Relaxed surfaces of ZrTiGe (P4/nmm)

Miller indices refer to the conventional cell with roughly a = 3.8 Å, c = 7.4 Å. A slab's termination, or an adsorbate's site, needn't be the most stable one. Unless it was free, the lattice is the bulk crystal's, which may come from another functional.

A (001) slab with C added as an adsorbate (1 C, 8 Ge, 8 Ti and 8 Zr atoms), relaxed in RPBE with the first 16 atoms held:
25
Lattice="5.4995 0 0 0 10.8982 0 0 0 20.3612" pbc="T T F"
Zr 4.125 0 6.557
Zr 1.375 2.725 6.557
Zr 4.125 5.449 6.557
Zr 1.375 8.174 6.557
Ge 1.375 0 6.89
Ge 4.125 2.725 6.89
Ge 1.375 5.449 6.89
Ge 4.125 8.174 6.89
Ti 0 1.362 8.931
Ti 2.75 1.362 8.931
Ti 0 4.087 8.931
Ti 2.75 4.087 8.931
Ti 0 6.811 8.931
Ti 2.75 6.811 8.931
Ti 0 9.536 8.931
Ti 2.75 9.536 8.931
Ge 4.021 0.046 10.781
Ge 1.43 8.16 10.923
Ge 1.385 2.675 10.97
Ge 4.118 5.494 10.987
Zr 1.363 5.416 11.347
Zr 4.148 2.763 11.388
Zr 4.221 8.373 11.624
Zr 1.115 10.809 11.648
C 4.75 10.25 12.544

A (001) slab with C added as an adsorbate (1 C, 8 Ge, 8 Ti and 8 Zr atoms), relaxed in RPBE with the first 16 atoms held:
25
Lattice="5.4995 0 0 0 10.8982 0 0 0 20.3612" pbc="T T F"
Zr 4.125 0 6.557
Zr 1.375 2.725 6.557
Zr 4.125 5.449 6.557
Zr 1.375 8.174 6.557
Ge 1.375 0 6.89
Ge 4.125 2.725 6.89
Ge 1.375 5.449 6.89
Ge 4.125 8.174 6.89
Ti 0 1.362 8.931
Ti 2.75 1.362 8.931
Ti 0 4.087 8.931
Ti 2.75 4.087 8.931
Ti 0 6.811 8.931
Ti 2.75 6.811 8.931
Ti 0 9.536 8.931
Ti 2.75 9.536 8.931
Ge 4.238 0 10.644
Ge 1.33 2.695 10.973
Ge 4.12 5.449 11.027
Ge 1.33 8.204 10.973
Zr 1.37 5.449 11.371
Zr 1.637 0 11.638
Zr 4.041 2.455 11.628
Zr 4.041 8.443 11.628
C 3.646 0 12.519

A (001) slab (8 Ge, 8 Ti and 8 Zr atoms), relaxed in RPBE with the first 16 atoms held:
24
Lattice="5.4995 0 0 0 10.8982 0 0 0 20.3612" pbc="T T F"
Zr 4.125 0 6.557
Zr 1.375 2.725 6.557
Zr 4.125 5.449 6.557
Zr 1.375 8.174 6.557
Ge 1.375 0 6.89
Ge 4.125 2.725 6.89
Ge 1.375 5.449 6.89
Ge 4.125 8.174 6.89
Ti 0 1.362 8.931
Ti 2.75 1.362 8.931
Ti 0 4.087 8.931
Ti 2.75 4.087 8.931
Ti 0 6.811 8.931
Ti 2.75 6.811 8.931
Ti 0 9.536 8.931
Ti 2.75 9.536 8.931
Ge 4.131 -0.001 10.973
Ge 1.376 2.725 10.974
Ge 4.123 5.448 10.974
Ge 1.373 8.174 10.974
Zr 1.383 0.001 11.299
Zr 4.126 2.725 11.303
Zr 1.372 5.45 11.306
Zr 4.121 8.172 11.299
